Relaxed surfaces of Co3O4 (Fd-3m)

Miller indices refer to the conventional cell with roughly a = 8.1 Å. A slab's termination, or an adsorbate's site, needn't be the most stable one. Unless it was free, the lattice is the bulk crystal's, which may come from another functional.

A (100) slab (36 Co and 48 O atoms), relaxed in r2SCAN with the first 28 atoms held:
84
Lattice="5.6884 0 0 0 11.3768 0 0 0 25.1885" pbc="T T F"
Co 2.844 1.422 11.032
Co 2.844 7.111 11.032
O 1.271 4.266 11.931
O 4.418 4.266 11.931
O 1.271 9.955 11.931
O 4.418 9.955 11.931
Co 0 0 12.038
Co 0 2.844 12.038
Co 0 5.688 12.038
Co 0 8.533 12.038
O 1.271 1.422 12.145
O 4.418 1.422 12.145
O 1.271 7.111 12.145
O 4.418 7.111 12.145
Co 2.844 4.266 13.043
Co 2.844 9.955 13.043
O 0 0.152 13.942
O 0 2.693 13.942
O 0 5.84 13.942
O 0 8.381 13.942
Co 1.422 1.422 14.049
Co 4.266 1.422 14.049
Co 1.422 7.111 14.049
Co 4.266 7.111 14.049
O 2.844 0.152 14.156
O 2.844 2.693 14.156
O 2.844 5.84 14.156
O 2.844 8.381 14.156
Co 0 5.269 7.585
Co 0 10.969 7.586
O 1.52 1.237 7.812
O 4.168 1.237 7.812
O 1.514 6.908 7.787
O 4.174 6.908 7.787
Co 2.844 2.709 7.905
Co 2.844 8.372 7.93
O 1.546 4.216 8.075
O 4.143 4.216 8.075
Co 2.844 5.611 8.052
O 1.541 9.914 8.081
O 4.147 9.914 8.081
Co 2.844 11.308 8.062
Co 0 1.534 8.986
Co 0 7.23 8.97
O 2.844 5.514 9.934
O 2.844 11.203 9.942
O 2.844 2.992 9.984
Co 1.429 4.252 10.026
Co 4.259 4.252 10.026
O 2.844 8.687 9.982
Co 1.428 9.945 10.027
Co 4.261 9.945 10.027
O 0 3.01 10.147
O 0 5.56 10.107
O 0 8.696 10.145
O 0 11.249 10.113
Co 0 4.262 15.036
Co 0 9.95 15.035
O 1.551 1.427 15.98
O 4.138 1.427 15.98
O 1.551 7.116 15.979
O 4.138 7.116 15.979
Co 2.844 0.008 16.07
Co 2.844 2.847 16.069
O 1.59 4.274 16.105
O 4.098 4.274 16.105
Co 2.844 5.697 16.07
Co 2.844 8.536 16.069
O 1.59 9.962 16.105
O 4.098 9.962 16.105
Co 0 1.423 17.167
Co 0 7.111 17.167
O 2.844 3.045 17.94
O 2.844 5.494 17.942
O 2.844 8.733 17.94
O 2.844 11.183 17.942
O 0 3.047 18.049
Co 1.428 4.268 17.974
Co 4.261 4.268 17.974
O 0 5.49 18.043
O 0 8.735 18.048
Co 1.428 9.957 17.974
Co 4.261 9.957 17.974
O 0 11.178 18.043

A (210) slab (72 Co and 96 O atoms), relaxed in r2SCAN:
168
Lattice="9.8526 0 0 3.2842 14.6874 0 0 0 26.3243" pbc="T T F"
O 4.927 4.909 7.263
O 6.133 7.107 7.636
Co 1.629 4.99 7.832
Co 6.589 5.231 7.78
O 2.477 3.411 7.915
O 7.244 3.622 8.003
O 9.305 10.441 8.054
Co 4.413 7.065 8.263
O 8.169 6.048 8.461
O 11.78 9.674 8.472
Co 10.742 11.268 8.599
Co 0.499 0.531 8.7
O 4.986 2.472 8.667
Co 4.086 4.107 8.674
Co 7.443 7.739 8.703
O 10.027 13.01 8.747
Co 11.038 14.492 8.685
O 9.868 2.229 8.828
O 3.112 5.826 8.781
O 6.75 9.479 8.836
Co 10.738 8.386 9.269
O 12.429 11.925 9.281
Co 4.111 1.079 9.404
O 2.238 1.066 9.532
Co 1.608 2.935 9.539
Co 6.539 3.045 9.543
Co 3.308 10.244 9.52
Co 8.284 10.28 9.547
O 5.65 4.677 9.612
O 10.772 4.726 9.602
O 4.167 8.493 9.64
O 7.666 11.988 9.585
O 7.392 1.303 9.684
O 8.918 8.473 9.716
Co 8.943 5.199 9.947
Co 6.001 12.291 10.235
O 3.139 3.755 10.336
O 9.874 0.13 10.439
Co 5.797 9.164 10.432
O 9.807 11.084 10.428
Co 9.106 12.827 10.421
Co 9.003 1.913 10.481
Co 2.408 5.511 10.491
O 6.685 7.5 10.462
O 4.857 10.836 10.465
O 8.1 3.572 10.571
O 1.686 7.275 10.607
O 8.328 14.59 10.551
Co 12.305 13.087 10.79
Co 5.737 5.919 11.006
O 0.808 2.442 11.225
O 7.402 9.795 11.244
Co 1.617 0.721 11.322
Co 3.288 8.06 11.332
O 2.648 9.851 11.283
Co 6.58 0.751 11.355
O 5.915 2.53 11.353
O 3.9 6.276 11.437
Co 8.218 8.08 11.42
O 10.542 13.63 11.392
O 5.745 13.702 11.444
O 9.011 6.352 11.55
Co 4.103 2.963 11.798
Co 10.705 10.266 11.856
O 8.111 1.57 12.134
O 4.835 8.868 12.091
O 3.194 1.307 12.249
Co 4.114 10.63 12.222
O 8.319 12.647 12.181
Co 7.409 14.318 12.217
Co 7.373 3.321 12.302
O 1.705 5.297 12.251
Co 10.654 6.976 12.291
O 9.766 8.658 12.366
O 3.371 12.394 12.356
O 6.645 5.078 12.474
Co 10.656 3.666 12.718
Co 7.424 11.021 12.719
O 5.759 0.247 12.991
O 2.453 7.605 12.999
O 1.001 0.322 13.077
Co 4.928 13.213 13.119
Co 9.877 13.217 13.14
O 8.851 4.084 13.247
Co 3.26 5.876 13.185
Co 8.209 5.88 13.206
O 7.551 7.676 13.169
O 5.585 11.417 13.155
O 4.094 4.159 13.333
O 10.683 11.488 13.326
Co 9.049 0.74 13.606
Co 5.712 8.072 13.606
O 6.491 14.015 13.85
Co 2.479 1.085 14.023
O 9.766 6.7 13.969
O 3.37 10.435 13.959
Co 12.335 12.117 14.034
O 6.658 3.099 14.075
Co 5.728 4.775 14.107
O 4.817 6.446 14.144
Co 9.023 8.463 14.103
O 11.432 13.796 14.074
O 1.741 2.835 14.19
O 8.301 10.225 14.234
Co 5.749 1.443 14.527
Co 2.432 8.827 14.469
O 4.125 12.741 14.775
O 7.391 5.391 14.881
O 2.595 5.463 14.933
Co 4.919 11.013 14.905
O 9.237 12.817 14.887
O 3.937 1.876 14.972
Co 3.272 3.655 14.969
Co 8.235 3.685 15.002
O 10.488 9.242 15.042
Co 9.849 11.033 14.993
O 9.044 1.963 15.1
O 5.734 9.298 15.08
Co 7.399 13.174 15.319
Co 10.684 6.006 15.535
O 11.45 11.818 15.718
O 1.753 0.834 15.754
Co 0.849 2.492 15.844
O 4.809 4.503 15.774
Co 10.729 13.582 15.834
O 9.831 4.275 15.886
Co 4.03 6.266 15.904
O 3.329 8.009 15.897
O 8.28 8.258 15.859
Co 7.34 9.929 15.893
O 6.452 11.594 15.863
O 6.714 0.651 15.989
Co 7.136 6.802 16.09
Co 4.193 13.894 16.378
O 2.46 3.103 16.641
O 4.218 10.62 16.609
O 5.47 7.106 16.74
O 8.97 10.6 16.685
O 7.486 14.416 16.713
O 12.218 14.367 16.724
Co 3.313 1.361 16.781
Co 8.245 1.471 16.786
O 7.615 3.34 16.793
Co 4.853 8.814 16.778
Co 9.828 8.849 16.805
Co 5.742 3.327 16.921
O 10.56 7.168 17.044
Co 2.399 10.707 17.056
O 9.837 2.177 17.496
O 6.387 9.614 17.489
O 10.024 13.267 17.544
Co 9.354 3.875 17.625
Co 2.099 4.601 17.64
O 3.109 6.083 17.578
Co 5.694 11.354 17.622
Co 5.766 0.299 17.651
O 4.866 1.934 17.657
Co 2.394 7.825 17.726
O 11.209 9.419 17.852
O 4.967 13.045 17.864
Co 8.724 12.027 18.061
O 2.608 0.784 18.322
O 3.832 8.653 18.271
O 7.375 0.995 18.41
Co 6.548 13.862 18.545
Co 11.507 14.104 18.493
O 7.004 11.987 18.689
O 8.209 14.186 19.062

A (311) slab (36 Co and 48 O atoms, net moment 0.8 μB), relaxed in r2SCAN with the first 34 atoms held:
84
Lattice="5.6884 0 0 2.8442 9.4332 0 0 0 28.5733" pbc="T T F"
Co 5.688 0.858 11.352
O 1.271 2.19 11.861
O 4.418 2.19 11.861
O 2.844 7.043 11.926
O 5.688 6.952 12.12
Co 2.844 5.145 12.261
Co 5.688 3.43 12.564
Co 4.266 8.147 12.564
Co 7.111 8.147 12.564
Co 2.844 1.715 12.868
O 2.844 9.342 13.009
O 5.688 9.25 13.203
O 4.418 4.671 13.268
O 6.959 4.671 13.268
Co 5.688 6.003 13.777
O 4.418 7.335 14.287
O 6.959 7.335 14.287
O 5.688 2.755 14.351
O 2.844 2.664 14.545
Co 5.688 0.858 14.687
Co 1.422 3.859 14.99
Co 4.266 3.859 14.99
Co 5.688 8.576 14.99
Co 2.844 6.86 15.293
O 5.688 5.054 15.435
O 2.844 4.963 15.629
O 1.574 0.383 15.693
O 4.115 0.383 15.693
Co 2.844 1.715 16.203
O 1.574 3.047 16.712
O 4.115 3.047 16.712
O 5.688 7.901 16.777
O 2.844 7.809 16.971
Co 5.688 6.003 17.112
O 1.263 1.805 6.866
O 5.694 6.19 7.139
O 2.85 6.112 7.305
Co 5.647 4.387 7.531
Co 2.625 2.578 7.718
Co 4.296 7.238 7.767
Co 7.103 7.247 7.765
Co 0.395 0.828 8.047
O 5.698 8.423 8.133
O 2.86 8.429 8.319
O 4.062 3.77 8.356
O 1.52 3.909 8.474
Co 2.843 5.159 8.936
O 2.829 1.869 9.527
O 4.118 6.466 9.481
O 7.282 6.487 9.482
O 5.685 1.794 9.678
Co 5.699 9.387 9.753
Co 4.252 2.98 10.121
Co 1.413 3.002 10.155
Co 2.854 7.733 10.152
Co 5.7 5.991 10.473
O 2.845 4.178 10.597
O 5.674 4.099 10.774
O 4.128 8.963 10.841
O 7.261 8.96 10.84
Co 2.834 4.279 17.417
Co 4.275 9.001 17.417
Co 7.111 9.008 17.422
Co 5.688 2.574 17.709
O 2.853 0.777 17.883
O 5.704 0.673 18.032
O 4.09 5.53 18.076
O 7.254 5.53 18.102
Co 2.832 6.841 18.635
O 4.122 8.155 19.134
O 2.836 3.59 19.195
O 7.271 8.203 19.169
O 5.628 3.566 19.358
Co 2.945 1.686 19.684
Co 0.064 0.016 19.82
Co 4.242 4.773 19.799
Co 7.104 4.724 19.878
Co 5.7 7.584 20.022
O 2.833 5.896 20.263
O 5.654 5.803 20.402
O 4.573 1.268 20.511
O 1.409 0.996 20.602
Co 6.001 2.462 20.803
O 1.387 3.698 21.358

A (311) slab (36 Co and 48 O atoms, net moment 1 μB), relaxed in r2SCAN with the first 34 atoms held:
84
Lattice="5.6884 0 0 2.8442 9.4332 0 0 0 28.5733" pbc="T T F"
Co 5.688 0.858 11.352
O 1.271 2.19 11.861
O 4.418 2.19 11.861
O 2.844 7.043 11.926
O 5.688 6.952 12.12
Co 2.844 5.145 12.261
Co 5.688 3.43 12.564
Co 4.266 8.147 12.564
Co 7.111 8.147 12.564
Co 2.844 1.715 12.868
O 2.844 9.342 13.009
O 5.688 9.25 13.203
O 4.418 4.671 13.268
O 6.959 4.671 13.268
Co 5.688 6.003 13.777
O 4.418 7.335 14.287
O 6.959 7.335 14.287
O 5.688 2.755 14.351
O 2.844 2.664 14.545
Co 5.688 0.858 14.687
Co 1.422 3.859 14.99
Co 4.266 3.859 14.99
Co 5.688 8.576 14.99
Co 2.844 6.86 15.293
O 5.688 5.054 15.435
O 2.844 4.963 15.629
O 1.574 0.383 15.693
O 4.115 0.383 15.693
Co 2.844 1.715 16.203
O 1.574 3.047 16.712
O 4.115 3.047 16.712
O 5.688 7.901 16.777
O 2.844 7.809 16.971
Co 5.688 6.003 17.112
O 0.844 2.231 6.978
O 5.69 6.052 7.219
O 2.848 6.068 7.317
Co 5.695 4.155 7.418
Co 2.496 2.694 7.711
Co 4.302 7.183 7.756
Co 7.087 7.177 7.769
Co 5.93 0.851 8.003
O 5.7 8.375 8.108
O 4.05 3.751 8.349
O 2.87 8.428 8.279
O 1.52 3.982 8.57
Co 2.866 5.162 8.965
O 2.812 1.866 9.494
O 4.134 6.479 9.488
O 7.307 6.488 9.505
O 5.692 1.799 9.688
Co 5.691 9.384 9.718
Co 4.249 2.97 10.112
Co 2.865 7.741 10.144
Co 1.414 3.009 10.171
Co 5.712 5.992 10.468
O 2.862 4.17 10.618
O 5.67 4.098 10.784
O 4.134 8.969 10.84
O 7.258 8.961 10.83
Co 2.833 4.279 17.416
Co 4.276 9.002 17.417
Co 7.112 9.009 17.422
Co 5.686 2.574 17.698
O 2.855 0.777 17.884
O 5.706 0.673 18.038
O 4.09 5.529 18.078
O 7.253 5.527 18.103
Co 2.831 6.839 18.635
O 4.121 8.153 19.139
O 2.835 3.585 19.195
O 7.269 8.201 19.168
O 5.627 3.558 19.356
Co 2.943 1.684 19.679
Co 0.061 0.014 19.816
Co 4.241 4.768 19.798
Co 7.101 4.72 19.879
Co 5.698 7.578 20.018
O 2.832 5.89 20.263
O 5.654 5.798 20.402
O 4.565 1.258 20.526
O 1.415 0.996 20.594
Co 5.996 2.454 20.8
O 1.372 3.696 21.359

A (111) slab (24 Co and 32 O atoms, net moment 3.1 μB), relaxed in r2SCAN with the first 28 atoms held:
56
Lattice="5.6884 0 0 -2.8442 4.9263 0 0 0 32.0177" pbc="T T F"
Co -1.422 2.463 11.655
Co 1.422 0.821 12.235
O -0.152 1.73 12.878
O 2.996 1.73 12.878
O -1.422 3.93 12.878
O 1.422 4.105 13.001
Co 4.266 0.821 13.977
Co 0 3.284 13.977
Co 2.844 3.284 13.977
O -1.422 2.463 14.952
O 1.422 2.638 15.076
O 0.152 4.839 15.076
O 2.693 4.839 15.076
Co 1.422 0.821 15.719
Co 1.422 4.105 16.299
Co -1.422 2.463 16.88
O 4.266 0.646 17.522
O 0.152 3.372 17.522
O 2.693 3.372 17.522
O 1.422 0.821 17.646
Co 0 0 18.621
Co 2.844 0 18.621
Co 1.422 2.463 18.621
O 1.422 4.105 19.597
O 0.152 1.555 19.721
O 2.693 1.555 19.721
O -1.422 4.28 19.721
Co -1.422 2.463 20.363
Co 1.422 0.821 7.066
Co 1.422 4.105 7.805
O 0.103 0.059 8.243
O 2.741 0.059 8.243
O 1.422 2.344 8.243
O -1.422 2.463 8.372
Co -0.02 1.654 9.33
Co 2.864 1.654 9.33
Co -1.422 4.082 9.33
O 1.422 0.821 10.304
O 4.266 0.998 10.435
O -0.153 3.196 10.435
O 2.997 3.196 10.435
Co 1.422 4.105 11.078
Co 1.422 0.821 20.941
Co 1.422 4.105 21.537
O 0.157 0.091 22.149
O 2.687 0.091 22.149
O 1.422 2.282 22.149
O -1.422 2.463 22.27
Co 0.01 1.636 23.278
Co 2.834 1.636 23.278
Co -1.422 4.117 23.278
O 1.422 0.821 24.2
O 4.266 0.924 24.255
O -0.089 3.233 24.255
O 2.933 3.233 24.255
Co 1.422 4.105 24.545

A (311) slab (72 Co and 96 O atoms), relaxed in r2SCAN:
168
Lattice="9.8526 0 0 -3.2842 10.8925 0 0 0 28.5733" pbc="T T F"
Co 5.922 10.712 7.34
O 0.208 1.45 7.481
O -0.488 4.369 7.535
O -2.317 9.811 7.473
O 4.281 4.26 7.623
O -1.262 7.018 7.554
O 2.609 9.692 7.64
O 5.009 1.51 7.801
O 3.372 6.947 7.818
Co 0.878 9.138 8.032
Co 2.547 3.77 8.054
Co 1.621 0.489 8.246
Co -0.082 5.908 8.227
Co 6.471 0.472 8.263
Co 5.682 3.218 8.271
Co 4.882 5.895 8.28
Co 4.015 8.622 8.27
Co -0.784 2.801 8.373
Co -2.398 8.148 8.363
O 6.384 4.889 8.662
O 4.725 10.334 8.7
O 7.23 2.18 8.824
O 5.595 7.625 8.832
O 2.471 2.067 8.914
O -0.085 10.53 8.909
O 1.568 5.106 8.951
O 0.851 7.496 8.955
Co 4.104 1.235 9.443
Co 2.468 6.681 9.466
O 0.979 0.294 10.028
O 5.733 0.408 9.993
O 4.997 2.82 9.995
O -0.661 5.741 10.037
O 4.098 5.854 10.002
O 3.372 8.278 10.002
O 0.071 2.996 10.181
Co 7.348 5.196 10.244
O -1.567 8.436 10.182
Co 5.727 10.644 10.359
Co 1.626 1.981 10.643
Co 6.575 1.988 10.647
Co -0.833 10.137 10.644
Co 0.807 4.699 10.652
Co -0.011 7.42 10.652
Co 4.942 7.426 10.653
Co 4.089 4.201 10.982
Co 2.449 9.65 10.991
O 3.177 0.956 11.103
O 1.537 6.403 11.126
O 8.117 1.125 11.349
O 7.385 3.568 11.338
O 2.276 3.655 11.285
O 6.488 6.557 11.345
O 0.635 9.104 11.284
O 5.749 9.001 11.353
Co 9.025 2.729 11.844
Co 7.39 8.163 11.847
O 5.923 1.789 12.436
O 0.812 1.891 12.364
O 0.08 4.318 12.371
O 4.286 7.232 12.44
O -0.829 7.337 12.373
O -1.56 9.767 12.365
O 5.014 4.484 12.634
O 3.375 9.929 12.636
Co 4.105 1.241 12.766
Co 2.471 6.682 12.78
Co 7.391 0.748 13.076
Co 1.635 3.463 13.075
Co 6.572 3.471 13.068
Co 5.753 6.188 13.072
Co -0.006 8.91 13.073
Co 4.932 8.91 13.078
Co 0.818 0.248 13.375
Co -0.825 5.691 13.376
O 8.123 2.453 13.516
O 6.485 7.895 13.519
O 7.217 5.147 13.713
O 5.575 10.594 13.713
O 3.195 2.606 13.777
O 2.46 5.037 13.78
O 1.553 8.053 13.777
O 0.82 10.487 13.774
Co 4.105 4.208 14.287
Co 2.463 9.654 14.286
O 6.656 0.363 14.797
O 5.749 3.379 14.794
O 5.015 5.811 14.797
O 4.106 8.822 14.799
O 0.992 3.27 14.861
O -0.649 8.715 14.86
O 1.724 0.522 15.055
O 0.086 5.963 15.058
Co -0.818 2.726 15.197
Co -2.46 8.169 15.199
Co 2.456 2.228 15.503
Co 1.638 4.946 15.506
Co 6.574 4.953 15.5
Co 0.819 7.669 15.498
Co -0.007 10.399 15.496
Co 4.932 10.399 15.5
Co 5.738 1.734 15.793
Co 4.105 7.176 15.807
O 3.196 3.933 15.94
O 1.551 9.38 15.937
O 3.923 1.184 16.135
O 2.286 6.628 16.139
O 9.039 1.079 16.2
O 8.129 4.099 16.203
O 7.397 6.526 16.21
O 6.486 9.543 16.208
Co 0.82 0.254 16.727
Co -0.816 5.687 16.729
O 1.722 1.86 17.23
O 0.825 4.85 17.236
O 0.091 7.292 17.224
O -0.824 10.308 17.221
O 5.931 4.762 17.289
O 4.291 10.205 17.289
O 6.672 2.012 17.446
O 5.034 7.462 17.47
Co 4.113 4.213 17.596
Co 2.477 9.658 17.581
Co 3.267 0.988 17.922
Co 8.221 0.996 17.92
Co 7.4 3.717 17.921
Co 1.635 6.43 17.928
Co 6.583 6.435 17.93
Co 5.759 9.172 17.929
Co -0.801 8.665 18.215
Co 0.857 3.223 18.333
O 8.137 5.419 18.393
O 6.493 10.874 18.392
O 8.869 2.676 18.535
O 7.231 8.123 18.545
O 4.837 0.134 18.572
O 4.113 2.555 18.573
O 3.211 5.603 18.584
O 2.476 8.011 18.583
Co 5.743 1.732 19.106
Co 4.108 7.184 19.131
O 7.362 0.918 19.618
O 6.64 3.304 19.621
O 2.616 0.791 19.747
O 5.737 6.352 19.66
O 5.011 8.78 19.663
O 0.982 6.237 19.751
O 1.838 3.53 19.898
O 0.2 8.973 19.876
Co 0.753 0.272 20.211
Co -0.86 5.616 20.198
Co 3.34 2.518 20.289
Co 8.288 2.509 20.344
Co 2.536 5.199 20.294
Co 1.739 7.943 20.313
Co 6.589 7.929 20.326
Co 0.911 10.684 20.306
Co 5.712 4.66 20.544
Co 4.045 10.168 20.542
O 4.842 1.467 20.755
O 3.204 6.906 20.772
O 3.968 4.167 20.885
O 2.316 9.615 20.938
O -0.375 1.41 21.02
O -1.176 4.054 21.041
O -1.853 6.968 21.094
O -2.612 9.501 21.101
Co -1 8.599 21.235

A (111) slab (48 Co and 64 O atoms), relaxed in r2SCAN:
112
Lattice="5.6884 0 0 0 9.8526 0 0 0 32.5983" pbc="T T F"
Co 0 8.252 7.093
Co 2.844 6.521 7.821
Co 0 1.742 8
O 1.293 7.437 8.217
O 4.396 7.437 8.217
O 0 9.782 8.2
O 1.524 2.539 8.329
O 4.164 2.539 8.329
O 2.844 4.845 8.378
O 0 4.938 8.391
O 2.844 9.851 8.362
Co 2.844 1.638 9.308
Co 1.415 4.122 9.325
Co 4.274 4.122 9.325
Co 0 6.545 9.34
Co 1.449 9.05 9.324
Co 4.239 9.05 9.324
O 2.844 3.276 10.317
O 0 8.23 10.289
O 1.577 0.727 10.427
O 4.111 0.727 10.427
O 2.844 8.39 10.419
O 0 3.464 10.452
O 1.261 5.664 10.453
O 4.427 5.664 10.453
Co 0 1.65 11.074
Co 2.844 6.56 11.068
Co 2.844 0 11.655
Co 0 4.926 11.669
Co 2.844 3.286 12.224
Co 0 8.209 12.212
O 2.844 1.465 12.874
O 1.273 4.192 12.886
O 4.415 4.192 12.886
O 0 6.4 12.884
O 1.573 9.118 12.872
O 4.116 9.118 12.872
O 0 1.641 12.998
O 2.844 6.57 12.996
Co 1.422 0.82 13.975
Co 4.266 0.82 13.975
Co 0 3.284 13.98
Co 1.422 5.749 13.98
Co 4.266 5.749 13.98
Co 2.844 8.211 13.975
O 2.844 0 14.951
O 0 4.927 14.957
O 0 0.173 15.075
O 1.272 2.373 15.076
O 4.416 2.373 15.076
O 2.844 5.102 15.079
O 1.574 7.306 15.077
O 4.115 7.306 15.077
Co 2.844 3.284 15.72
Co 0 8.211 15.724
Co 0 1.64 16.299
Co 2.844 6.571 16.3
Co 2.844 0.001 16.875
Co 0 4.927 16.879
O 1.27 0.906 17.522
O 4.418 0.906 17.522
O 0 3.109 17.52
O 1.572 5.838 17.523
O 4.116 5.838 17.523
O 2.844 8.038 17.524
O 2.844 3.284 17.643
O 0 8.212 17.648
Co 0 0 18.624
Co 1.422 2.462 18.619
Co 4.267 2.462 18.619
Co 2.844 4.927 18.619
Co 1.422 7.392 18.624
Co 4.266 7.392 18.624
O 0 1.641 19.603
O 2.844 6.571 19.601
O 2.844 1.811 19.715
O 1.571 4.019 19.713
O 4.117 4.019 19.713
O 0 6.746 19.724
O 1.271 8.946 19.727
O 4.417 8.946 19.727
Co 2.844 0.002 20.387
Co 0 4.925 20.375
Co 2.844 3.285 20.93
Co 0 8.211 20.943
Co 0 1.651 21.531
Co 2.844 6.56 21.525
O 1.583 2.547 22.146
O 4.105 2.547 22.146
O 2.844 4.746 22.147
O 1.267 7.484 22.172
O 4.422 7.484 22.172
O 0 9.673 22.179
O 0 4.934 22.282
O 2.844 9.833 22.309
Co 2.844 1.665 23.259
Co 1.429 4.089 23.274
Co 4.259 4.089 23.274
Co 0 6.572 23.29
Co 1.395 9.012 23.275
Co 4.293 9.012 23.275
O 2.844 3.273 24.208
O 0 3.365 24.221
O 0 8.211 24.236
O 1.319 5.671 24.27
O 4.369 5.671 24.27
O 1.552 0.774 24.382
O 4.137 0.774 24.382
O 2.844 8.281 24.399
Co 2.844 6.467 24.598
Co 0 1.69 24.778
Co 2.844 9.811 25.506
